Relaxed structures from a DFT study of an O vacancy near the interface of amorphous SiO2 on amorphous InGaZnO4

They can include metastable forms and reference structures, such as a clean host or a free molecule. Learned potentials proposed many of the starting structures, and made any amorphous part.

A periodic cell (Ga20In20O149Si35Zn20, charge +1, net moment 1 μB), relaxed in HSE06:
244
Lattice="11 0 0 0 11 0 0 0 26.3236" pbc="T T T"
O 4.724 10.335 0.044
Si 9.294 10.101 0.082
O 7.602 9.996 0.175
O 9.747 0.568 0.399
O 6.698 1.927 0.437
O 1.542 7.521 0.527
Zn 8.829 2.162 0.577
O 4.622 3.794 0.585
Zn 0.44 5.833 0.556
Ga 6.249 0.185 0.709
O 2.142 2.527 0.719
O 2.096 10.461 0.825
In 5.379 5.831 0.922
O 9.538 6.072 0.999
O 6.653 7.471 1.112
O 9.983 9.074 1.16
In 8.62 7.617 1.88
Ga 0.899 8.772 1.899
Zn 2.997 3.9 1.964
O 9.058 3.28 2.129
In 1.888 1.044 2.184
O 1.064 4.785 2.179
O 6.01 10.836 2.474
O 4.298 5.468 2.685
Zn 4.568 9.449 2.682
Ga 10.683 3.672 2.829
O 2.67 8.513 2.844
O 10.943 7.553 3.106
O 5.963 2.912 3.188
O 0.698 10.296 3.152
O 0.449 2.076 3.307
O 3.13 2.542 3.41
Zn 7.829 2.602 3.405
O 3.478 10.978 3.364
O 8.135 8.596 3.636
Zn 3.64 7.049 3.74
Ga 5.54 4.58 3.803
Zn 7.425 10.374 3.782
O 6.993 5.705 3.911
Zn 0.806 5.968 3.853
In 5.002 1.272 4.012
O 8.524 0.947 4.154
O 5.093 8.304 4.24
Ga 2.212 9.89 4.156
O 10.305 4.639 4.426
In 10.596 0.67 4.596
Zn 6.82 7.495 4.8
In 9.931 8.244 4.783
O 2.38 6.235 4.968
Ga 2.47 2.217 5.118
O 6.218 10.987 5.243
O 1.648 0.576 5.427
In 8.385 5.029 5.36
O 4.75 4.646 5.459
O 7.292 3.265 5.566
O 2.561 9.096 5.734
O 10.08 10.01 5.731
O 4.13 1.835 5.905
O 8.595 7.02 5.863
Zn 5.068 9.457 5.9
O 1.751 3.65 6.016
O 10.096 1.937 6.233
Zn 10.822 3.74 6.195
O 0.189 7.199 6.168
In 7.919 1.309 6.253
Ga 3.077 4.949 6.25
Ga 1.94 7.564 6.51
Ga 5.618 3.603 6.769
O 6.194 8.048 6.852
O 9.462 4.853 7.276
In 2.022 10.566 7.292
O 3.135 6.443 7.417
O 6.125 1.921 7.509
Ga 9.973 6.721 7.495
O 4.231 10.214 7.521
Zn 9.884 10.011 7.648
Ga 4.511 1.044 7.666
O 6.542 4.976 7.701
O 3.871 3.938 7.756
O 7.88 10.71 7.758
Zn 5.275 6.574 7.861
Ga 7.439 8.854 7.933
Zn 10.485 1.796 8.238
O 8.574 2.268 8.329
O 9.176 8.25 8.263
O 1.696 8.67 8.252
O 0.297 0.04 8.409
O 2.792 1.306 8.425
Ga 7.954 4.041 8.558
Ga 2.546 3.112 8.691
O 0.699 3.328 8.822
O 0.346 6.241 8.788
Ga 7.049 1.219 9.124
In 2.273 6.989 9.426
O 4.481 7.576 9.398
O 5.177 0.671 9.589
Ga 10.787 4.735 9.645
In 4.782 9.617 9.62
O 6.818 8.905 9.675
O 6.793 3.107 9.86
O 8.935 4.904 9.899
Zn 0.973 9.597 9.964
O 3.354 3.123 10.451
O 7.776 0.522 10.689
Zn 5.223 3.802 10.741
O 2.963 10.072 10.723
O 3.31 5.806 10.826
In 3.191 1.087 10.923
In 8.411 9.486 10.866
O 10.362 10.191 10.854
O 6.162 5.612 11.079
Ga 4.822 6.827 11.099
O 1.397 8.005 11.165
O 9.877 2.353 11.372
O 0.457 4.945 11.362
Ga 7.994 5.647 11.365
In 7.852 2.417 11.557
Zn 2.326 4.364 11.622
Ga 10.668 0.759 11.793
O 8.935 7.166 11.751
O 1.357 1.453 11.946
O 4.77 8.388 12.098
O 5.879 2.567 12.353
In 0.157 6.877 12.402
Zn 10.319 3.837 12.598
O 8.13 4.271 12.612
In 2.716 8.84 12.761
O 7.607 9.412 12.774
O 3.693 1.26 13.002
O 9.977 0.022 13.416
O 5.983 0.115 13.486
Si 5.205 1.544 13.486
O 2.464 4.143 13.546
O 2.124 6.853 13.531
Ga 5.783 9.188 13.497
Zn 8.529 7.891 13.603
Zn 7.965 0.099 13.714
O 10.32 5.493 13.743
O 10.405 8.366 13.724
O 1.401 10.096 13.777
In 1.923 2.015 13.942
O 10.884 2.687 14.122
Si 3.023 5.601 14.075
O 8.266 1.98 14.161
Si 10.869 9.848 14.168
In 6.867 3.686 14.312
O 4.122 9.252 14.485
O 6.733 7.959 14.592
O 5.383 2.379 14.825
Si 9.584 2.456 15.026
O 6.232 5.406 15.048
Si 9.774 5.406 15.239
O 8.617 6.537 15.443
O 9.021 3.954 15.486
Si 6.967 6.698 15.584
O 3.26 5.657 15.665
O 10.373 9.997 15.72
O 2.168 1.906 15.906
Si 4.131 9.667 16.069
O 0.005 5.545 16.232
O 9.865 1.516 16.287
O 5.437 10.606 16.253
O 7.943 10.815 16.517
O 2.809 10.437 16.556
Si 9.554 10.974 16.704
O 4.357 8.393 17.017
Si 2.5 0.94 17.121
O 4.429 3.751 17.098
O 6.614 7.034 17.109
Si 3.513 5.066 17.151
Si 6.532 0.198 17.263
O 6.328 1.796 17.442
Si 0.538 5.427 17.738
O 2.032 4.804 17.77
Si 5.254 7.4 17.91
O 3.795 1.4 17.995
Si 4.958 2.512 17.977
O 4.321 6.101 18.1
O 1.283 0.903 18.18
O 9.976 10.696 18.222
O 0.545 6.942 18.306
O 10.508 4.504 18.565
O 6.454 10.521 18.726
Si 10.973 0.667 19.064
O 10.107 2.007 19.314
O 5.771 8.057 19.301
O 5.315 3.055 19.46
O 2.568 8.089 19.599
Si 1.129 7.362 19.741
Si 10.309 3.512 19.822
Si 5.855 9.581 19.889
O 4.321 9.918 20.295
O 0.368 0.011 20.47
O 3.097 3.997 20.49
O 0.149 8.386 20.511
O 1.317 6.013 20.591
O 0.627 3.503 20.738
Si 4.675 3.815 20.716
O 9.048 4.013 20.716
O 5.272 5.31 20.9
Si 3.32 8.788 20.858
Si 1.747 4.567 21.134
O 6.693 9.767 21.245
Si 0.624 9.697 21.352
O 4.052 7.62 21.715
O 2.187 9.521 21.742
O 4.923 2.968 22.063
Si 5.012 6.378 22.083
Si 8.778 3.934 22.305
O 6.465 6.949 22.436
O 7.496 3.016 22.596
O 1.889 4.737 22.724
O 10.819 9.813 22.722
O 8.892 8.028 22.831
Si 6.738 10.348 22.773
O 6.051 0.805 22.9
Si 6.069 2.4 23.038
O 10.126 3.409 23.017
O 8.522 5.4 22.991
O 8.32 10.592 23.064
Si 7.852 6.868 23.213
O 4.352 5.563 23.345
Si 9.417 9.465 23.395
O 6.09 9.346 23.836
Si 2.903 5.072 23.916
O 5.724 2.856 24.555
Si 10.541 3.464 24.581
O 0.707 2.379 24.833
O 2.949 3.707 24.798
O 2.358 6.356 24.756
O 7.589 6.915 24.822
O 9.655 9.421 24.983
O 2.946 0.935 25.119
O 2.806 9.107 25.082
O 10.869 4.955 25.167
O 9.108 3.208 25.33
Si 2.216 2.384 25.427
In 6.198 8.452 25.625
In 8.683 5.282 25.668
Si 2.741 7.602 25.719
Si 3.127 10.498 25.893
Si 5.918 3.234 26.111
O 4.295 7.317 26.198
O 6.842 4.576 26.31

A periodic cell (Ga20In20O149Si35Zn20, charge +1, net moment 1 μB), relaxed in HSE06:
244
Lattice="11 0 0 0 11 0 0 0 26.3236" pbc="T T T"
O 4.733 10.322 0.038
Si 9.307 10.098 0.09
O 7.616 9.99 0.176
O 9.758 0.561 0.43
O 6.71 1.923 0.43
O 1.547 7.506 0.519
Zn 8.835 2.159 0.585
O 4.636 3.784 0.581
Zn 0.439 5.82 0.566
Ga 6.26 0.179 0.691
O 2.144 2.512 0.711
O 2.1 10.449 0.801
In 5.393 5.824 0.915
O 9.534 6.05 1.002
O 6.66 7.469 1.118
O 9.993 9.057 1.158
Zn 2.997 3.894 1.94
In 8.629 7.609 1.877
Ga 0.904 8.755 1.888
In 1.871 1.025 2.166
O 9.066 3.24 2.168
O 1.059 4.764 2.187
O 6.014 10.834 2.456
Zn 4.564 9.439 2.65
O 4.301 5.457 2.672
O 2.671 8.501 2.83
Ga 10.693 3.646 2.852
O 10.954 7.522 3.095
O 0.706 10.294 3.115
O 5.989 2.903 3.19
O 0.474 2.065 3.348
O 3.472 10.971 3.326
Zn 7.843 2.54 3.436
O 3.137 2.557 3.395
O 8.163 8.599 3.641
Zn 3.64 7.041 3.726
Ga 5.533 4.568 3.789
Zn 7.391 10.35 3.79
O 6.995 5.677 3.903
Zn 0.807 5.943 3.871
In 4.99 1.266 3.961
Ga 2.207 9.884 4.139
O 8.542 0.882 4.203
O 5.107 8.289 4.197
O 10.335 4.582 4.473
In 10.615 0.643 4.622
Zn 6.826 7.476 4.781
In 9.954 8.206 4.781
O 2.399 6.203 4.959
Ga 2.48 2.237 5.098
O 6.159 10.983 5.215
In 8.402 5.008 5.33
O 1.704 0.581 5.384
O 4.747 4.649 5.459
O 7.292 3.237 5.593
O 2.586 9.064 5.702
O 10.476 9.895 5.742
O 8.589 7.007 5.83
O 4.18 1.938 5.86
Zn 5.043 9.433 5.868
O 1.793 3.616 6.134
O 0.199 7.075 6.146
In 7.902 1.271 6.294
O 10.087 1.881 6.284
Zn 10.826 3.683 6.284
Ga 3.097 4.956 6.261
Ga 1.927 7.55 6.5
Ga 5.626 3.56 6.71
O 6.177 8.017 6.812
In 1.93 10.521 7.237
O 9.409 4.833 7.272
O 3.153 6.435 7.412
O 6.08 1.862 7.51
Ga 10 6.663 7.508
O 4.218 10.212 7.488
O 8.046 10.54 7.489
Ga 4.426 1.043 7.568
Zn 9.933 9.895 7.605
O 6.479 4.959 7.701
Zn 5.247 6.617 7.84
O 3.915 3.928 7.891
Ga 7.463 8.807 7.864
O 2.693 1.29 8.202
O 1.653 8.629 8.205
Zn 10.354 1.698 8.309
O 9.176 8.152 8.269
O 8.459 2.271 8.366
Ga 7.94 4.085 8.537
O 0.263 10.983 8.456
Ga 2.406 3.046 8.575
O 0.568 3.274 8.754
O 0.382 6.161 8.78
Ga 6.801 1.446 9.228
In 2.275 6.98 9.418
O 4.421 7.649 9.382
O 5.006 0.758 9.609
O 6.789 9.033 9.58
In 4.725 9.682 9.569
Ga 10.782 4.688 9.677
O 6.62 3.25 9.865
Zn 4.9 4.179 9.947
O 8.938 4.856 9.912
Zn 0.949 9.635 9.995
O 3.168 3.081 10.337
O 7.645 0.646 10.646
O 3.497 5.67 10.672
O 2.909 10.112 10.718
O 6.262 5.815 10.818
In 8.339 9.655 10.804
O 10.318 10.251 10.89
In 3.196 1.122 11.004
Ga 4.872 6.905 11.067
O 1.417 7.978 11.134
Ga 8.003 5.697 11.343
O 9.802 2.365 11.424
O 0.487 4.928 11.368
In 7.765 2.548 11.562
Zn 2.362 4.354 11.601
O 9.011 7.16 11.738
Ga 10.643 0.8 11.87
O 1.337 1.481 12.006
O 4.747 8.423 12.098
In 0.145 6.876 12.395
O 5.945 2.511 12.532
Zn 10.299 3.849 12.628
O 8.086 4.352 12.628
O 7.594 9.457 12.718
In 2.71 8.855 12.775
O 3.697 1.233 13.06
O 9.958 0.024 13.47
O 2.508 4.151 13.523
O 2.151 6.845 13.484
Zn 8.535 7.929 13.523
Ga 5.78 9.179 13.513
O 5.976 0.069 13.615
Si 5.204 1.504 13.597
O 10.41 8.365 13.741
Zn 7.952 0.127 13.759
O 10.345 5.489 13.758
O 1.392 10.094 13.78
In 1.927 2.051 13.984
O 10.877 2.687 14.143
Si 3.051 5.608 14.066
O 8.256 2.009 14.228
Si 10.866 9.844 14.198
In 6.795 3.65 14.33
O 6.763 7.909 14.504
O 4.12 9.215 14.516
O 5.32 2.332 14.948
Si 9.585 2.477 15.073
O 6.247 5.383 15.108
Si 9.792 5.421 15.256
O 9.059 3.974 15.54
O 8.637 6.547 15.463
Si 6.994 6.697 15.568
O 3.271 5.656 15.657
O 10.399 9.99 15.757
O 2.148 1.953 15.95
Si 4.119 9.665 16.091
O 0.036 5.59 16.235
O 9.883 1.516 16.317
O 5.445 10.568 16.299
O 2.805 10.474 16.533
O 7.957 10.809 16.522
Si 9.567 10.974 16.727
Si 2.501 0.962 17.138
O 4.433 3.748 17.108
Si 3.533 5.072 17.149
O 6.607 7.13 17.061
O 4.294 8.404 17.067
Si 6.549 0.185 17.282
O 6.343 1.782 17.465
Si 0.558 5.452 17.742
O 2.053 4.834 17.778
Si 5.255 7.421 17.904
O 3.804 1.401 18.009
Si 4.971 2.509 17.979
O 4.364 6.095 18.088
O 1.293 0.9 18.207
O 9.977 10.701 18.25
O 0.559 6.96 18.326
O 10.528 4.519 18.563
O 6.494 10.516 18.75
Si 10.976 0.677 19.084
O 10.112 2.022 19.322
O 5.785 8.053 19.304
O 5.332 3.061 19.46
O 2.59 8.093 19.618
Si 10.322 3.529 19.82
Si 1.147 7.374 19.758
Si 5.883 9.572 19.9
O 4.351 9.919 20.311
O 0.369 0.031 20.497
O 3.111 4.008 20.482
O 0.171 8.403 20.527
O 1.329 6.024 20.612
O 0.64 3.513 20.737
Si 4.688 3.821 20.711
O 9.066 4.038 20.719
O 5.285 5.316 20.904
Si 3.342 8.796 20.873
Si 1.762 4.572 21.133
O 6.722 9.745 21.258
Si 0.645 9.713 21.366
O 4.068 7.626 21.735
O 2.211 9.542 21.75
O 4.929 2.971 22.059
Si 5.027 6.38 22.09
Si 8.79 3.941 22.305
O 6.483 6.948 22.444
O 7.504 3.028 22.589
O 1.909 4.723 22.725
O 10.844 9.817 22.741
O 8.911 8.032 22.841
Si 6.759 10.348 22.774
O 6.071 0.806 22.881
Si 6.08 2.4 23.025
O 10.132 3.404 23.019
O 8.54 5.402 23.013
O 8.34 10.597 23.072
Si 7.869 6.874 23.221
O 4.371 5.558 23.351
Si 9.438 9.471 23.402
O 6.107 9.357 23.845
Si 2.922 5.06 23.915
O 5.735 2.844 24.547
Si 10.554 3.453 24.581
O 0.72 2.367 24.823
O 2.966 3.696 24.799
O 2.371 6.341 24.755
O 7.603 6.923 24.829
O 9.676 9.429 24.99
O 2.962 0.925 25.106
O 2.82 9.091 25.07
O 10.881 4.944 25.17
O 9.124 3.196 25.339
Si 2.229 2.371 25.417
In 6.206 8.448 25.626
In 8.695 5.276 25.652
Si 2.75 7.589 25.714
Si 3.136 10.485 25.877
Si 5.93 3.227 26.1
O 4.304 7.309 26.2
O 6.852 4.571 26.295

A periodic cell (Ga20In20O149Si35Zn20), relaxed in HSE06:
244
Lattice="11 0 0 0 11 0 0 0 26.3236" pbc="T T T"
O 4.751 10.327 0.02
Si 9.306 10.087 0.085
O 7.616 9.976 0.173
O 9.746 0.562 0.387
O 6.709 1.911 0.413
O 1.559 7.503 0.522
Zn 8.839 2.163 0.602
O 4.637 3.778 0.562
Zn 0.44 5.819 0.585
Ga 6.27 0.17 0.704
O 2.163 2.51 0.717
O 2.124 10.457 0.809
In 5.397 5.814 0.917
O 9.535 6.063 0.997
O 6.662 7.462 1.118
O 9.998 9.064 1.164
In 8.633 7.616 1.886
Ga 0.934 8.748 1.909
Zn 3.002 3.892 1.963
In 1.902 1.024 2.192
O 9.059 3.241 2.182
O 1.059 4.755 2.19
O 6.048 10.806 2.467
O 4.321 5.439 2.674
Zn 4.61 9.415 2.71
O 2.715 8.492 2.84
Ga 10.693 3.635 2.867
O 10.976 7.515 3.095
O 0.746 10.281 3.12
O 5.997 2.883 3.176
O 0.453 2.036 3.314
O 3.51 10.961 3.338
O 3.135 2.552 3.418
Zn 7.863 2.544 3.492
Zn 3.664 7.022 3.749
O 8.181 8.593 3.651
Ga 5.559 4.55 3.795
Zn 7.42 10.345 3.837
O 7.024 5.651 3.921
Zn 0.813 5.933 3.895
In 5.035 1.24 3.98
O 8.57 0.87 4.237
O 5.143 8.248 4.246
Ga 2.239 9.877 4.159
O 10.36 4.565 4.492
In 10.646 0.646 4.651
Zn 6.855 7.445 4.826
In 9.967 8.204 4.787
O 2.421 6.183 4.951
Ga 2.558 2.24 5.151
O 6.165 10.94 5.24
O 1.755 0.59 5.378
In 8.416 4.994 5.389
O 7.326 3.199 5.546
O 4.77 4.641 5.462
O 2.628 9.04 5.713
O 10.591 9.87 5.733
O 8.597 7.003 5.828
O 4.272 1.954 5.87
Zn 5.068 9.375 5.926
O 0.192 7.056 6.133
O 1.867 3.599 6.216
O 10.128 1.899 6.299
Zn 10.881 3.696 6.318
Ga 3.144 4.998 6.289
In 7.95 1.298 6.351
Ga 1.9 7.557 6.527
Ga 5.662 3.553 6.708
O 6.248 8.02 6.918
In 1.989 10.529 7.239
O 9.472 4.83 7.288
O 8.206 10.545 7.414
O 2.957 6.376 7.476
Ga 10.024 6.664 7.535
O 4.251 10.235 7.495
Ga 4.505 1.062 7.602
O 6.154 1.894 7.572
O 6.646 4.933 7.602
Zn 10.061 9.854 7.612
O 4.001 3.915 7.912
Ga 7.537 8.905 7.876
O 2.74 1.315 8.126
O 1.618 8.664 8.205
Zn 10.376 1.691 8.328
Zn 5.784 6.631 8.252
O 9.212 8.162 8.273
O 8.498 2.262 8.427
O 0.329 0.018 8.455
Ga 2.404 3.049 8.499
Ga 7.991 4.061 8.595
O 0.574 3.292 8.735
O 0.359 6.21 8.835
Ga 6.811 1.564 9.406
In 2.284 7.003 9.415
O 4.367 7.723 9.355
O 5.023 0.811 9.606
O 6.814 9.214 9.563
In 4.723 9.734 9.567
Ga 10.807 4.696 9.682
Zn 4.833 4.078 9.846
O 6.636 3.382 9.904
O 8.981 4.878 9.939
Zn 0.971 9.701 10.026
O 3.113 3.065 10.291
O 6.434 6.279 10.259
O 3.648 5.63 10.659
O 2.922 10.156 10.714
O 7.686 0.783 10.811
O 10.3 10.357 10.834
In 8.318 9.778 10.87
Ga 4.916 6.959 10.996
In 3.236 1.158 11.072
O 1.441 8.002 11.145
Ga 7.948 5.809 11.216
O 0.602 4.965 11.329
O 9.742 2.52 11.511
Zn 2.461 4.366 11.593
O 9.036 7.186 11.714
Ga 10.569 0.897 11.859
In 7.687 2.676 11.926
O 1.294 1.526 11.992
O 4.779 8.411 12.113
O 5.637 2.275 12.158
In 0.145 6.862 12.357
O 7.359 4.668 12.533
Zn 10.699 3.78 12.653
In 2.736 8.823 12.793
O 7.586 9.447 12.776
O 3.619 1.044 13.145
O 2.331 6.724 13.363
O 9.955 10.976 13.414
Si 5.156 1.509 13.512
O 2.332 4.071 13.514
Zn 8.534 7.868 13.523
Ga 5.792 9.175 13.561
O 5.963 0.092 13.724
O 10.272 5.431 13.666
O 10.439 8.325 13.723
Zn 7.939 0.143 13.78
In 5.56 4.481 13.803
O 1.401 10.069 13.79
In 1.894 1.915 14.027
O 8.257 2.031 14.005
Si 3.109 5.445 14.027
O 10.877 2.595 14.177
Si 10.859 9.822 14.164
O 6.72 7.775 14.452
O 4.109 9.163 14.534
O 5.232 2.591 14.665
Si 9.475 2.491 14.988
Si 9.787 5.391 15.208
O 8.697 6.59 15.436
O 9.118 3.968 15.547
O 6.366 5.292 15.477
O 3.242 5.612 15.631
Si 7.05 6.686 15.641
O 10.365 9.979 15.718
O 2.136 1.907 15.994
Si 4.077 9.618 16.107
O 9.715 1.493 16.232
O 0.069 5.609 16.158
O 5.381 10.542 16.315
O 7.895 10.725 16.49
O 2.76 10.418 16.561
Si 9.503 10.957 16.669
O 4.346 3.681 17.09
Si 3.545 5.062 17.126
O 6.698 7.318 17.086
O 4.266 8.363 17.087
Si 2.483 0.91 17.174
Si 6.512 0.149 17.265
O 6.297 1.745 17.412
Si 0.553 5.469 17.678
O 2.066 4.902 17.789
Si 5.299 7.423 17.894
O 3.792 1.347 18.041
Si 4.945 2.476 17.959
O 4.471 6.047 18.024
O 1.277 0.852 18.245
O 9.926 10.712 18.198
O 0.514 6.968 18.298
O 10.539 4.52 18.511
O 6.476 10.502 18.747
Si 10.92 0.662 19.062
O 10.09 2.029 19.286
O 5.754 8.038 19.332
O 5.325 3.052 19.431
O 2.563 8.082 19.59
Si 1.119 7.36 19.727
Si 10.323 3.538 19.771
Si 5.862 9.566 19.899
O 4.329 9.917 20.304
O 0.258 0.007 20.488
O 3.111 3.997 20.481
O 0.142 8.379 20.511
O 1.319 6.016 20.585
O 0.638 3.505 20.697
Si 4.692 3.815 20.686
O 9.084 4.051 20.697
Si 3.313 8.79 20.843
O 5.276 5.316 20.879
Si 1.754 4.565 21.11
Si 0.602 9.696 21.344
O 6.701 9.751 21.257
O 4.034 7.62 21.716
O 2.176 9.55 21.704
O 4.955 2.969 22.034
Si 5.004 6.378 22.064
Si 8.803 3.939 22.282
O 6.457 6.946 22.432
O 7.529 3.004 22.559
O 1.888 4.723 22.706
O 10.834 9.779 22.741
O 8.887 8.018 22.833
Si 6.752 10.344 22.776
O 6.072 0.805 22.894
Si 6.098 2.402 23.012
O 10.141 3.416 23.016
O 8.52 5.394 22.988
O 8.336 10.583 23.07
Si 7.843 6.86 23.209
O 4.351 5.55 23.321
Si 9.425 9.448 23.402
O 6.104 9.346 23.842
Si 2.904 5.062 23.897
O 5.758 2.869 24.528
Si 10.553 3.458 24.583
O 2.367 6.349 24.738
O 0.719 2.372 24.834
O 2.955 3.7 24.786
O 7.582 6.903 24.818
O 9.664 9.398 24.989
O 2.964 0.928 25.104
O 2.827 9.093 25.074
O 10.881 4.949 25.172
O 9.125 3.197 25.341
Si 2.232 2.374 25.424
In 6.201 8.446 25.629
In 8.695 5.278 25.656
Si 2.755 7.587 25.71
Si 3.15 10.489 25.88
Si 5.937 3.223 26.093
O 4.309 7.296 26.187
O 6.862 4.562 26.309
